Relaxed point defects in In2Ga4O9 (P-3c1)

Each is one defect in a periodic cell, named by the atoms that it adds and removes. Nearby atoms may have rearranged, and its site needn't be the most stable one. Unless it was free, the lattice is the bulk crystal's, which may come from another functional.

O in place of one Ga atom (Ga31In16O73, charge -2, atomic moments summing to 0.9 μB), loosely relaxed in r2SCAN:
120
Lattice="10.3154 0 0 5.1577 8.9334 0 0 0 13.8391" pbc="T T T"
Ga 5.147 2.969 0.228
Ga 7.732 7.432 0.23
Ga 10.303 2.983 0.309
Ga 12.899 7.446 0.256
O 1.933 0.104 1.05
O 7.07 0.125 1.111
O 4.066 1.604 1.115
O 9.228 1.585 1.105
O 6.849 2.724 1.053
O 1.739 2.755 1.102
O 4.513 4.594 1.098
O 9.635 4.641 1.094
O 6.672 6.055 1.095
O 11.824 6.066 1.093
O 4.309 7.192 1.124
O 9.483 7.237 1.077
In 5.156 0.028 1.938
In 7.689 4.437 1.934
In 2.613 4.474 1.898
In 5.179 8.916 1.925
Ga 10.245 6.06 2.522
Ga 2.598 1.459 2.64
Ga 7.713 1.457 2.631
Ga 5.138 5.952 2.658
O 0.933 1.215 3.366
O 8.288 3.029 3.385
O 10.521 3.405 3.404
O 11.264 4.635 3.433
O 8.572 5.904 3.445
O 11.159 7.498 3.445
O 5.931 1.425 3.462
O 3.38 3.038 3.466
O 6.027 4.485 3.472
O 13.686 5.869 3.464
O 5.967 7.45 3.473
O 8.678 8.877 3.456
O 13.798 8.92 3.459
Ga 5.16 3.006 4.331
Ga 7.693 7.407 4.332
Ga 12.923 7.429 4.333
In 10.325 0.191 4.955
In 7.897 4.354 4.967
In 12.817 4.379 5.036
In 10.307 8.923 4.984
O 4.321 1.721 5.818
O 6.649 2.868 5.826
O 4.473 4.334 5.812
O 6.941 6.13 5.797
O 12.067 6.185 5.808
O 9.25 7.344 5.83
O 14.431 7.384 5.786
O 7.076 8.775 5.821
O 12.217 8.782 5.821
O 9.404 1.652 6.011
O 11.923 2.848 6.004
O 9.625 4.427 6.019
Ga 5.181 5.967 6.598
Ga 2.611 1.458 6.715
Ga 7.705 1.463 6.715
Ga 10.322 5.988 6.72
Ga 10.318 2.973 7.078
Ga 5.168 2.987 7.189
Ga 7.734 7.429 7.179
Ga 12.921 7.432 7.175
O 5.828 4.608 8.046
O 3.669 6.049 8.032
O 6.001 7.196 8.037
O 3.243 0.111 8.063
O 8.348 0.084 8.123
O 1.097 1.594 8.13
O 6.223 1.595 8.067
O 3.491 2.711 8.121
O 8.579 2.714 8.139
O 10.973 4.607 8.137
O 8.811 6.128 8.133
O 11.188 7.203 8.06
In 10.301 0.005 8.828
In 2.586 4.442 8.836
In 7.765 4.473 8.829
In 10.322 8.922 8.861
Ga 5.166 5.948 9.499
Ga 2.562 1.485 9.551
Ga 7.75 1.502 9.553
Ga 10.334 5.93 9.556
O 6.815 0.009 10.401
O 4.321 1.415 10.394
O 9.49 1.419 10.422
O 1.761 3.03 10.421
O 6.899 3.035 10.391
O 4.238 4.467 10.375
O 9.392 4.465 10.423
O 6.91 5.895 10.374
O 12.086 5.905 10.397
O 4.338 7.487 10.377
O 9.514 7.49 10.399
O 6.815 8.914 10.387
Ga 5.151 2.967 11.2
Ga 10.319 2.971 11.248
Ga 7.747 7.434 11.199
Ga 12.906 7.451 11.213
In 2.589 4.471 11.899
In 7.723 4.46 11.899
In 5.166 8.922 11.901
In 10.318 8.925 11.906
O 6.003 1.721 12.69
O 11.151 1.725 12.725
O 3.651 2.857 12.71
O 8.811 2.877 12.725
O 5.8 4.335 12.695
O 10.984 4.328 12.721
O 8.586 6.198 12.698
O 13.751 6.195 12.721
O 6.229 7.316 12.699
O 11.398 7.329 12.706
O 8.393 8.798 12.686
O 13.553 8.797 12.718
Ga 10.321 5.944 13.54
Ga 2.564 1.477 13.573
Ga 7.737 1.496 13.576
Ga 5.167 5.95 13.582

O in place of one Ga atom (Ga31In16O73, charge -4, atomic moments summing to 0.9 μB), loosely relaxed in r2SCAN:
120
Lattice="10.3154 0 0 5.1577 8.9334 0 0 0 13.8391" pbc="T T T"
Ga 5.172 2.983 0.231
Ga 12.904 7.449 0.206
Ga 7.755 7.45 0.277
O 7.152 0.125 1.1
O 4.162 1.583 1.094
O 6.816 2.786 1.116
O 4.479 4.612 1.105
O 6.686 6.041 1.122
O 11.865 6.107 1.118
O 4.325 7.203 1.143
O 9.487 7.298 1.114
O 1.971 0.099 1.161
O 1.856 2.625 1.196
O 9.688 4.788 1.232
O 9.05 1.872 1.599
In 10.279 0.174 1.848
In 5.232 0.034 1.891
In 7.816 4.395 1.905
In 12.828 4.434 1.851
Ga 2.611 1.51 2.571
Ga 5.155 5.986 2.56
Ga 10.276 5.998 2.582
Ga 7.726 1.514 2.779
O 5.975 7.537 3.442
O 3.524 0.041 3.473
O 0.853 1.454 3.516
O 5.983 1.46 3.501
O 3.435 3.049 3.48
O 6.074 4.51 3.467
O 11.237 4.497 3.483
O 13.718 5.899 3.456
O 8.547 5.963 3.498
O 11.138 7.52 3.461
O 13.79 8.91 3.539
O 8.501 3.124 3.665
Ga 5.162 3.036 4.299
Ga 10.309 3.005 4.271
Ga 12.889 7.419 4.289
Ga 7.716 7.497 4.25
In 12.896 4.475 4.943
In 5.142 0.013 4.984
In 10.311 0.008 4.952
In 7.721 4.549 5.02
O 4.312 1.748 5.798
O 9.474 1.727 5.828
O 6.651 2.907 5.823
O 11.829 2.902 5.819
O 4.49 4.362 5.81
O 9.657 4.372 5.833
O 6.857 6.248 5.805
O 12.049 6.21 5.792
O 9.241 7.353 5.81
O 14.393 7.352 5.808
O 7.077 8.827 5.794
O 12.212 8.828 5.814
Ga 2.585 1.513 6.664
Ga 7.731 1.51 6.668
Ga 5.139 5.977 6.667
Ga 10.315 5.98 6.675
Ga 5.167 2.988 7.182
Ga 10.315 3.002 7.174
Ga 7.735 7.47 7.169
Ga 12.88 7.464 7.171
O 3.245 0.146 8.012
O 8.388 0.137 8.028
O 1.083 1.619 8.026
O 6.224 1.603 8.034
O 8.583 2.748 8.03
O 3.446 2.752 8.024
O 5.828 4.62 8.032
O 10.97 4.627 8.038
O 3.645 6.077 8.022
O 8.793 6.085 8.034
O 5.997 7.219 8.027
O 11.153 7.227 8.023
In 10.312 0.023 8.82
In 2.588 4.474 8.835
In 5.137 0.011 8.876
In 7.755 4.474 8.87
Ga 5.18 5.951 9.544
Ga 2.55 1.514 9.596
Ga 7.748 1.5 9.577
Ga 10.316 5.938 9.578
O 6.782 0.004 10.322
O 9.503 1.429 10.341
O 6.878 3.044 10.324
O 12.078 3.101 10.295
O 12.096 5.938 10.311
O 4.325 7.486 10.328
O 6.85 8.864 10.278
O 4.309 1.431 10.38
O 4.26 4.463 10.358
O 9.387 4.463 10.367
O 6.924 5.905 10.363
O 9.505 7.496 10.381
Ga 12.868 7.439 11.199
Ga 5.169 2.956 11.256
Ga 7.773 7.445 11.263
Ga 10.335 3.001 11.476
In 5.176 8.904 11.806
In 2.604 4.463 11.888
In 7.729 4.462 11.917
In 5.212 0.018 11.993
O 1.146 1.713 12.339
O 8.759 2.849 12.598
O 11.014 4.435 12.582
O 13.338 8.722 12.556
O 6.022 1.785 12.673
O 3.682 2.891 12.711
O 5.803 4.377 12.686
O 8.584 6.184 12.729
O 13.775 6.19 12.689
O 6.274 7.297 12.666
O 11.335 7.258 12.694
O 8.408 8.796 12.706
Ga 2.516 1.53 13.59
Ga 10.317 5.845 13.597
Ga 5.176 5.98 13.584
O 9.891 0.596 13.668
Ga 8.07 1.555 13.752

O in place of one In atom (Ga32In15O73, charge +1, atomic moments summing to 1.7 μB), loosely relaxed in r2SCAN:
120
Lattice="10.3154 0 0 5.1577 8.9334 0 0 0 13.8391" pbc="T T T"
Ga 10.419 3.07 0.168
Ga 7.72 7.349 0.192
Ga 12.855 7.457 0.247
Ga 5.153 2.968 0.277
O 1.552 0.242 1.102
O 7.121 0.154 1.141
O 9.77 1.292 1.082
O 3.999 1.586 1.146
O 6.935 2.664 1.138
O 1.771 2.808 1.072
O 4.495 4.611 1.102
O 9.663 4.587 1.105
O 6.663 6.051 1.101
O 11.793 6.092 1.118
O 9.422 7.213 1.106
O 4.241 7.031 1.169
O 0.217 0.283 1.555
In 7.736 4.442 1.933
In 10.293 8.929 1.933
In 12.912 4.527 1.968
Ga 2.557 1.566 2.734
Ga 5.21 6.039 2.712
Ga 10.309 5.953 2.652
Ga 7.684 1.398 2.759
O 3.467 0.007 3.416
O 8.589 2.97 3.389
O 6.093 4.461 3.446
O 5.921 1.436 3.466
O 3.43 3.089 3.47
O 11.254 4.497 3.467
O 3.431 5.905 3.492
O 8.57 5.869 3.456
O 6.077 7.445 3.52
O 11.113 7.512 3.457
O 13.723 8.897 3.514
O 11.214 1.561 3.551
Ga 5.158 3.005 4.331
Ga 10.319 3.007 4.334
Ga 7.758 7.435 4.328
Ga 12.877 7.437 4.339
In 0.01 0.009 4.749
In 5.137 0.009 4.993
In 2.587 4.481 5.013
In 7.729 4.462 4.979
O 4.294 1.739 5.795
O 9.491 1.711 5.799
O 6.665 2.852 5.781
O 4.516 4.343 5.801
O 9.652 4.33 5.782
O 12.037 6.211 5.8
O 9.233 7.33 5.788
O 14.407 7.381 5.813
O 7.055 8.79 5.807
O 11.838 2.918 5.88
O 6.91 6.158 5.859
O 12.189 8.805 5.854
Ga 2.556 1.474 6.639
Ga 7.76 1.48 6.64
Ga 5.154 5.986 6.64
Ga 10.306 5.953 6.656
Ga 5.154 2.974 7.186
Ga 10.314 2.957 7.184
Ga 7.715 7.443 7.179
Ga 12.898 7.46 7.181
O 3.235 0.12 8.046
O 8.584 2.73 8.046
O 10.95 4.598 8.048
O 3.648 6.074 8.042
O 8.376 0.139 8.077
O 1.076 1.593 8.076
O 6.234 1.613 8.056
O 3.437 2.718 8.054
O 5.795 4.588 8.051
O 8.811 6.065 8.056
O 6.003 7.185 8.081
O 11.158 7.193 8.056
In 5.163 0.001 8.834
In 2.577 4.463 8.809
In 7.718 4.455 8.833
In 15.465 8.923 8.837
Ga 2.589 1.471 9.497
Ga 7.725 1.475 9.515
Ga 5.141 5.95 9.51
Ga 10.305 5.952 9.511
O 1.798 3.043 10.343
O 6.787 0.01 10.402
O 4.315 1.417 10.398
O 9.476 1.433 10.398
O 6.921 3.003 10.416
O 9.393 4.434 10.382
O 4.236 4.471 10.378
O 6.884 5.834 10.384
O 12.058 5.913 10.367
O 9.448 7.49 10.383
O 14.643 7.503 10.39
O 6.818 8.924 10.397
Ga 10.386 2.958 11.113
Ga 7.677 7.377 11.141
Ga 5.148 2.978 11.194
Ga 12.882 7.464 11.188
In 10.317 0.016 11.911
In 7.792 4.391 11.913
In 12.899 4.512 11.866
In 10.223 8.9 11.893
O 11.202 1.788 12.626
O 5.914 1.688 12.74
O 3.677 2.927 12.696
O 5.865 4.29 12.735
O 10.955 4.381 12.656
O 8.578 6.187 12.678
O 13.749 6.21 12.73
O 6.216 7.318 12.697
O 11.377 7.357 12.719
O 13.557 8.8 12.748
O 8.8 2.791 12.899
O 8.335 8.835 12.876
Ga 7.605 1.443 13.528
Ga 2.598 1.608 13.523
Ga 5.187 5.902 13.533
Ga 10.308 5.978 13.58

O in place of one In atom (Ga32In15O73, charge -1), loosely relaxed in r2SCAN:
120
Lattice="10.3154 0 0 5.1577 8.9334 0 0 0 13.8391" pbc="T T T"
Ga 5.185 2.926 0.242
Ga 10.394 3.041 0.202
Ga 7.681 7.44 0.254
Ga 12.931 7.432 0.316
O 7.146 0.152 1.15
O 10.393 0.247 1.081
O 1.792 0.277 1.135
O 4.076 1.55 1.071
O 7.008 2.658 1.113
O 1.781 2.82 1.067
O 4.537 4.469 1.07
O 9.634 4.582 1.111
O 6.668 6.071 1.127
O 11.778 6.072 1.143
O 4.25 6.994 1.13
O 9.417 7.228 1.114
O 9.674 1.441 1.201
In 5.16 0.002 1.938
In 2.655 4.515 1.941
In 7.703 4.457 1.947
Ga 10.321 5.943 2.631
Ga 5.168 6.181 2.615
Ga 7.758 1.39 2.712
Ga 2.453 1.493 2.659
O 3.482 0.019 3.434
O 3.4 3.03 3.444
O 8.557 2.999 3.431
O 6.064 4.5 3.439
O 5.964 1.449 3.451
O 11.25 4.487 3.465
O 3.419 5.902 3.494
O 8.582 5.879 3.466
O 11.111 7.508 3.464
O 11.179 1.57 3.583
O 6.084 7.463 3.555
O 13.704 8.896 3.565
Ga 5.144 3.013 4.263
Ga 10.296 3.022 4.325
Ga 7.773 7.446 4.323
Ga 12.866 7.421 4.342
In 10.315 0.015 4.749
In 5.14 0.03 4.98
In 2.583 4.46 4.981
In 7.702 4.464 4.97
O 4.288 1.745 5.799
O 9.483 1.713 5.817
O 6.657 2.852 5.793
O 4.508 4.343 5.797
O 9.636 4.334 5.785
O 12.037 6.198 5.797
O 9.234 7.343 5.79
O 14.397 7.379 5.824
O 7.048 8.797 5.822
O 11.838 2.927 5.9
O 6.909 6.16 5.878
O 12.17 8.804 5.883
Ga 2.553 1.477 6.647
Ga 5.146 5.986 6.644
Ga 7.753 1.483 6.651
Ga 10.301 5.955 6.656
Ga 5.151 2.976 7.173
Ga 10.311 2.956 7.187
Ga 7.71 7.451 7.186
Ga 12.896 7.459 7.189
O 3.641 6.07 8.047
O 3.235 0.122 8.054
O 8.379 0.139 8.085
O 1.073 1.589 8.082
O 6.231 1.612 8.062
O 3.433 2.72 8.059
O 8.581 2.736 8.056
O 5.794 4.591 8.052
O 10.945 4.6 8.051
O 8.809 6.07 8.054
O 5.994 7.192 8.083
O 11.156 7.189 8.052
In 7.719 4.464 8.846
In 12.885 4.461 8.824
In 10.322 8.928 8.845
In 15.464 8.926 8.874
Ga 2.58 1.47 9.518
Ga 7.728 1.472 9.534
Ga 10.305 5.949 9.529
Ga 5.149 5.957 9.531
O 4.329 1.414 10.379
O 9.475 1.422 10.41
O 1.763 3.038 10.35
O 6.915 3.014 10.4
O 9.386 4.442 10.386
O 4.228 4.468 10.365
O 6.902 5.871 10.384
O 12.051 5.9 10.376
O 4.334 7.503 10.401
O 9.464 7.487 10.386
O 6.81 8.928 10.405
O 11.962 8.92 10.403
Ga 5.147 2.982 11.196
Ga 10.345 2.955 11.172
Ga 7.704 7.41 11.219
Ga 12.897 7.433 11.243
In 7.766 4.432 11.92
In 12.887 4.469 11.881
In 10.27 8.902 11.898
In 0.011 -0.001 11.973
O 11.202 1.782 12.646
O 3.673 2.868 12.649
O 5.982 1.696 12.713
O 5.842 4.307 12.706
O 10.953 4.372 12.687
O 8.574 6.194 12.708
O 13.721 6.196 12.677
O 6.227 7.303 12.718
O 13.554 8.796 12.74
O 8.816 2.819 12.8
O 11.382 7.357 12.753
O 8.353 8.802 12.764
Ga 7.68 1.449 13.531
Ga 2.601 1.548 13.547
Ga 5.127 5.907 13.608
Ga 10.296 5.984 13.592

O in place of one In atom (Ga32In15O73, charge -3), loosely relaxed in r2SCAN:
120
Lattice="10.3154 0 0 5.1577 8.9334 0 0 0 13.8391" pbc="T T T"
Ga 5.185 2.957 0.234
Ga 7.631 7.409 0.243
Ga 12.917 7.457 0.322
Ga 10.297 2.942 0.352
O 6.06 8.588 0.778
O 7.051 0.118 1.122
O 4.132 1.63 1.09
O 9.162 1.655 1.107
O 6.86 2.745 1.085
O 1.746 2.809 1.129
O 4.485 4.507 1.051
O 6.663 5.984 1.085
O 4.247 7.02 1.082
O 9.413 7.222 1.12
O 2.188 0.315 1.183
O 9.64 4.613 1.151
O 11.775 6.082 1.15
In 5.128 0.028 1.946
In 2.626 4.525 1.937
In 7.708 4.417 1.957
Ga 7.916 1.387 2.562
Ga 10.298 5.962 2.614
Ga 5.179 6.193 2.554
Ga 2.451 1.531 2.694
O 6.059 4.519 3.45
O 3.504 0.054 3.499
O 6.026 1.446 3.451
O 3.409 3.049 3.467
O 8.555 3.037 3.487
O 11.249 4.51 3.488
O 3.424 5.915 3.478
O 8.578 5.898 3.486
O 11.105 7.503 3.48
O 11.148 1.58 3.574
O 6.097 7.459 3.551
O 13.716 8.888 3.558
Ga 5.184 2.995 4.231
Ga 10.296 3.041 4.339
Ga 12.863 7.428 4.322
Ga 7.783 7.462 4.331
In 10.315 0.011 4.741
In 5.168 0.048 4.979
In 2.603 4.472 4.986
In 7.707 4.475 4.979
O 4.295 1.748 5.813
O 9.491 1.715 5.825
O 6.668 2.863 5.811
O 9.64 4.345 5.815
O 4.517 4.351 5.804
O 12.048 6.2 5.81
O 9.251 7.364 5.812
O 14.408 7.371 5.82
O 7.05 8.807 5.822
O 11.848 2.927 5.891
O 6.917 6.172 5.883
O 12.194 8.805 5.883
Ga 2.557 1.478 6.664
Ga 7.765 1.483 6.663
Ga 5.155 5.991 6.655
Ga 10.312 5.968 6.662
Ga 5.155 2.98 7.165
Ga 10.325 2.954 7.192
Ga 7.714 7.459 7.191
Ga 12.914 7.463 7.189
O 5.803 4.594 8.041
O 10.962 4.599 8.049
O 3.645 6.064 8.045
O 8.819 6.076 8.045
O 3.238 0.126 8.062
O 8.395 0.138 8.091
O 1.076 1.586 8.088
O 6.233 1.609 8.051
O 3.432 2.726 8.061
O 8.598 2.727 8.059
O 5.994 7.211 8.08
O 11.169 7.198 8.053
In 2.574 4.46 8.845
In 7.736 4.456 8.823
In 5.17 0.002 8.855
In 15.468 8.93 8.954
Ga 10.314 5.946 9.539
Ga 5.153 5.954 9.545
Ga 2.568 1.481 9.55
Ga 7.749 1.47 9.57
O 6.937 5.859 10.311
O 1.655 0.007 10.42
O 4.325 1.415 10.382
O 9.478 1.411 10.435
O 6.908 3.02 10.363
O 12.05 3.036 10.377
O 4.228 4.454 10.358
O 9.396 4.455 10.37
O 12.059 5.905 10.369
O 4.337 7.482 10.402
O 9.478 7.491 10.377
O 11.959 8.919 10.393
Ga 5.162 2.967 11.211
Ga 7.715 7.414 11.194
Ga 10.294 2.957 11.264
Ga 12.917 7.448 11.254
In 7.733 4.47 11.897
In 12.856 4.457 11.894
In 10.277 8.908 11.934
In 5.239 8.894 12.193
O 6.233 7.109 12.528
O 3.662 2.861 12.649
O 6.018 1.701 12.685
O 11.198 1.798 12.717
O 8.816 2.878 12.684
O 5.803 4.295 12.657
O 10.954 4.35 12.737
O 8.599 6.187 12.701
O 13.7 6.18 12.663
O 11.378 7.337 12.733
O 8.318 8.786 12.712
O 13.549 8.783 12.721
Ga 7.762 1.5 13.606
Ga 2.623 1.563 13.582
Ga 5.098 5.892 13.579
Ga 10.299 5.962 13.602

O in place of one In atom (Ga32In15O73, charge +2, atomic moments summing to 0.8 μB), loosely relaxed in r2SCAN:
120
Lattice="10.3154 0 0 5.1577 8.9334 0 0 0 13.8391" pbc="T T T"
Ga 10.414 3.062 0.16
Ga 7.734 7.348 0.177
Ga 12.879 7.464 0.244
Ga 5.155 2.969 0.287
O 1.517 0.188 1.125
O 7.129 0.161 1.149
O 9.778 1.231 1.126
O 1.753 2.774 1.082
O 4.502 4.618 1.126
O 9.681 4.588 1.105
O 6.668 6.069 1.127
O 11.807 6.094 1.118
O 9.43 7.207 1.111
O 3.994 1.593 1.151
O 6.923 2.659 1.155
O 4.279 7.081 1.151
O 0.188 0.183 1.523
In 5.139 0.001 1.916
In 7.751 4.431 1.91
In 12.883 4.504 1.953
Ga 5.165 5.93 2.627
Ga 10.317 5.96 2.638
Ga 2.555 1.572 2.743
Ga 7.688 1.388 2.761
O 3.459 0.005 3.395
O 8.592 2.969 3.385
O 6.095 4.434 3.428
O 5.921 1.429 3.469
O 3.421 3.091 3.469
O 11.246 4.49 3.462
O 3.418 5.898 3.469
O 8.58 5.875 3.454
O 11.114 7.52 3.455
O 13.753 8.892 3.522
O 0.897 1.533 3.571
O 6.066 7.311 3.641
Ga 5.148 2.996 4.333
Ga 10.32 3.009 4.325
Ga 12.881 7.429 4.326
Ga 7.858 7.455 4.335
In 10.308 0.036 4.832
In 7.732 4.443 4.948
In 5.169 0.025 4.999
In 12.894 4.485 5.006
O 6.844 6.193 5.744
O 4.293 1.743 5.785
O 9.477 1.738 5.805
O 6.661 2.861 5.782
O 4.507 4.346 5.796
O 9.644 4.343 5.775
O 12.033 6.22 5.794
O 9.229 7.349 5.785
O 14.403 7.377 5.805
O 7.067 8.798 5.792
O 11.833 2.925 5.88
O 12.21 8.818 5.855
Ga 2.561 1.491 6.641
Ga 7.752 1.497 6.664
Ga 5.117 5.982 6.651
Ga 10.301 5.955 6.653
Ga 5.153 2.983 7.187
Ga 10.313 2.967 7.188
Ga 7.713 7.482 7.191
Ga 12.884 7.468 7.186
O 3.242 0.139 8.043
O 3.437 2.726 8.048
O 5.803 4.607 8.029
O 3.641 6.081 8.043
O 8.773 6.069 8.011
O 6.003 7.193 8.043
O 11.137 7.199 8.042
O 8.373 0.14 8.083
O 1.077 1.593 8.071
O 6.233 1.625 8.059
O 8.587 2.734 8.055
O 10.94 4.61 8.054
In 5.168 0.011 8.846
In 7.719 4.455 8.842
In 12.891 4.464 8.809
In 15.464 8.927 8.844
Ga 2.592 1.474 9.499
Ga 7.73 1.482 9.533
Ga 5.139 5.949 9.517
Ga 10.311 5.951 9.513
O 1.805 3.046 10.342
O 6.788 0.015 10.405
O 4.312 1.417 10.405
O 9.481 1.44 10.408
O 6.921 3.008 10.424
O 9.393 4.438 10.381
O 4.239 4.47 10.375
O 6.882 5.834 10.374
O 12.063 5.92 10.364
O 4.333 7.506 10.388
O 9.448 7.485 10.373
O 6.821 8.922 10.392
Ga 10.399 2.963 11.102
Ga 7.677 7.371 11.12
Ga 5.148 2.978 11.203
Ga 12.884 7.471 11.181
In 10.324 0.017 11.916
In 7.798 4.388 11.92
In 12.9 4.517 11.863
In 10.219 8.896 11.897
O 11.202 1.789 12.634
O 5.907 1.691 12.745
O 3.677 2.946 12.712
O 10.959 4.375 12.656
O 8.591 6.186 12.674
O 13.754 6.215 12.732
O 6.229 7.317 12.693
O 11.384 7.366 12.724
O 5.873 4.298 12.751
O 13.565 8.811 12.752
O 8.787 2.794 12.943
O 8.341 8.844 12.897
Ga 7.596 1.442 13.532
Ga 2.603 1.612 13.525
Ga 5.185 5.916 13.523
Ga 10.321 5.978 13.575

O in place of one In atom (Ga32In15O73, charge -2, atomic moments summing to 0.9 μB), loosely relaxed in r2SCAN:
120
Lattice="10.3154 0 0 5.1577 8.9334 0 0 0 13.8391" pbc="T T T"
Ga 5.137 2.947 0.24
Ga 7.759 7.357 0.214
Ga 10.294 2.95 0.326
Ga 12.946 7.453 0.324
O 0.467 0.006 1.042
O 1.883 0.092 1.142
O 7.073 0.117 1.122
O 4.023 1.547 1.092
O 9.129 1.706 1.112
O 1.739 2.719 1.128
O 6.819 2.744 1.089
O 4.482 4.514 1.068
O 9.647 4.618 1.138
O 6.689 6.038 1.097
O 11.81 6.065 1.143
O 4.294 7.045 1.116
O 9.458 7.227 1.118
In 7.704 4.417 1.946
In 2.611 4.477 1.938
In 5.166 0.024 1.953
Ga 7.912 1.387 2.588
Ga 10.308 5.948 2.622
Ga 5.162 6.149 2.602
Ga 2.482 1.501 2.679
O 6.02 1.439 3.448
O 6.064 4.512 3.448
O 3.494 0.024 3.455
O 3.42 3.036 3.461
O 8.559 3.033 3.482
O 11.255 4.489 3.473
O 3.41 5.899 3.48
O 8.582 5.887 3.475
O 11.11 7.494 3.478
O 11.177 1.561 3.565
O 6.089 7.439 3.556
O 13.72 8.882 3.56
Ga 5.187 2.992 4.248
Ga 10.308 3.018 4.333
Ga 7.776 7.441 4.327
Ga 12.869 7.423 4.33
In 0.008 0.002 4.736
In 5.165 0.033 4.983
In 2.608 4.467 4.989
In 7.722 4.468 4.979
O 4.301 1.743 5.803
O 9.497 1.712 5.815
O 6.668 2.859 5.802
O 4.523 4.346 5.808
O 9.654 4.343 5.808
O 12.052 6.195 5.809
O 9.251 7.352 5.802
O 14.412 7.366 5.819
O 7.058 8.802 5.816
O 11.85 2.919 5.879
O 6.923 6.165 5.878
O 12.196 8.802 5.877
Ga 7.769 1.482 6.649
Ga 2.563 1.476 6.653
Ga 5.16 5.988 6.65
Ga 10.318 5.964 6.661
Ga 5.164 2.982 7.169
Ga 10.325 2.96 7.184
Ga 7.721 7.458 7.184
Ga 12.915 7.459 7.185
O 6.24 1.61 8.05
O 3.242 0.129 8.056
O 8.397 0.14 8.079
O 1.087 1.598 8.08
O 3.439 2.73 8.056
O 8.597 2.736 8.051
O 5.811 4.599 8.051
O 10.966 4.6 8.05
O 3.654 6.07 8.053
O 8.821 6.081 8.05
O 6.004 7.204 8.08
O 11.172 7.198 8.054
In 5.172 0.005 8.849
In 2.578 4.462 8.842
In 7.742 4.468 8.835
In 0.004 0.001 8.898
Ga 2.581 1.49 9.538
Ga 7.749 1.48 9.544
Ga 5.156 5.957 9.537
Ga 10.321 5.955 9.534
O 1.662 0.01 10.406
O 4.332 1.425 10.381
O 9.49 1.419 10.407
O 6.914 3.028 10.365
O 12.063 3.038 10.382
O 4.233 4.461 10.363
O 9.402 4.465 10.373
O 6.922 5.888 10.36
O 12.068 5.907 10.376
O 4.346 7.497 10.405
O 9.483 7.501 10.378
O 11.972 8.926 10.386
Ga 5.168 2.977 11.209
Ga 10.308 2.967 11.246
Ga 7.725 7.44 11.2
Ga 12.91 7.447 11.253
In 7.737 4.464 11.896
In 12.885 4.475 11.892
In 10.313 8.912 11.915
In 5.176 8.914 12.035
O 6.003 1.717 12.696
O 11.184 1.752 12.712
O 3.659 2.862 12.672
O 8.823 2.872 12.675
O 5.807 4.328 12.671
O 10.984 4.327 12.743
O 8.627 6.182 12.694
O 13.737 6.197 12.681
O 6.275 7.267 12.677
O 11.397 7.33 12.729
O 8.378 8.797 12.733
O 13.54 8.794 12.723
Ga 2.597 1.528 13.541
Ga 7.743 1.507 13.605
Ga 5.137 5.918 13.602
Ga 10.346 5.949 13.594

Ga in place of one O atom (Ga33In16O71, charge +1), loosely relaxed in r2SCAN:
120
Lattice="10.3154 0 0 5.1577 8.9334 0 0 0 13.8391" pbc="T T T"
Ga 7.671 7.357 0.091
Ga 5.171 3.001 0.192
Ga 12.892 7.462 0.197
Ga 10.34 2.993 0.258
O 4.15 1.603 0.95
O 6.916 8.885 0.953
O 7.153 0.153 1.091
O 9.225 1.672 1.098
O 6.877 2.74 1.112
O 1.764 2.759 1.141
O 4.465 4.61 1.073
O 9.665 4.664 1.102
O 6.645 6.02 1.074
O 11.713 6.173 1.121
O 4.276 7.195 1.057
O 9.16 7.408 1.443
In 5.263 0.112 1.828
In 10.183 0.034 1.885
In 7.734 4.459 1.942
In 12.863 4.599 1.892
Ga 7.716 1.519 2.62
Ga 5.142 5.976 2.566
Ga 2.511 1.786 2.732
Ga 10.288 5.965 2.654
Ga 7.868 8.422 2.717
O 5.92 7.584 3.312
O 5.913 1.43 3.437
O 13.702 5.969 3.427
O 8.609 0.032 3.456
O 10.992 1.519 3.463
O 8.517 3.003 3.475
O 3.432 3.228 3.457
O 6.059 4.497 3.456
O 11.251 4.487 3.456
O 11.091 7.561 3.457
O 8.636 5.666 3.552
Ga 5.143 3.01 4.306
Ga 10.275 3.027 4.339
Ga 12.895 7.477 4.307
Ga 7.941 7.222 4.629
In 0.043 0.013 4.955
In 7.713 4.349 5.016
In 12.894 4.507 4.998
In 10.332 8.909 5.002
O 4.254 1.693 5.71
O 9.463 1.712 5.826
O 6.617 2.792 5.788
O 11.824 2.876 5.786
O 4.514 4.324 5.804
O 9.652 4.315 5.839
O 12.049 6.217 5.795
O 14.438 7.336 5.785
O 12.249 8.782 5.797
O 6.953 6.139 5.858
O 7.058 8.774 5.919
O 9.327 7.335 5.986
Ga 2.56 1.488 6.661
Ga 7.748 1.453 6.676
Ga 5.168 5.947 6.663
Ga 10.362 5.908 6.731
Ga 10.318 2.948 7.19
Ga 5.162 2.968 7.186
Ga 12.921 7.429 7.182
Ga 7.753 7.455 7.34
O 6.233 1.581 8.026
O 3.44 2.724 8.01
O 5.834 4.585 8.028
O 3.674 6.052 8.023
O 3.259 0.147 8.098
O 8.391 0.113 8.05
O 1.088 1.603 8.052
O 8.585 2.709 8.054
O 10.985 4.568 8.056
O 8.835 6.051 8.116
O 6.009 7.176 8.08
O 11.213 7.165 8.083
In 10.316 0.005 8.839
In 2.6 4.457 8.832
In 10.355 8.907 8.846
In 7.749 4.436 8.852
Ga 2.605 1.485 9.53
Ga 7.751 1.477 9.546
Ga 5.181 5.951 9.535
Ga 10.33 5.935 9.567
O 4.258 4.46 10.342
O 1.653 0.006 10.356
O 4.356 1.427 10.355
O 9.501 1.417 10.381
O 1.766 3.022 10.359
O 6.928 3.026 10.364
O 9.418 4.452 10.404
O 6.947 5.882 10.362
O 12.08 5.886 10.388
O 4.345 7.492 10.361
O 9.507 7.49 10.383
O 11.984 8.922 10.376
Ga 7.744 7.46 11.129
Ga 5.176 2.968 11.185
Ga 10.335 2.952 11.209
Ga 12.917 7.438 11.183
In 5.156 0.021 11.892
In 2.614 4.441 11.86
In 7.748 4.468 11.896
In 5.182 8.92 11.905
O 3.667 2.85 12.648
O 6.227 7.242 12.599
O 6.057 1.738 12.665
O 11.184 1.72 12.728
O 8.847 2.887 12.699
O 5.814 4.334 12.676
O 11.031 4.3 12.722
O 13.707 6.194 12.685
O 11.353 7.351 12.736
O 8.38 8.768 12.665
O 13.563 8.806 12.689
O 8.65 6.173 12.759
Ga 7.764 1.517 13.535
Ga 5.125 5.937 13.54
Ga 10.377 5.881 13.506
Ga 2.61 1.464 13.569
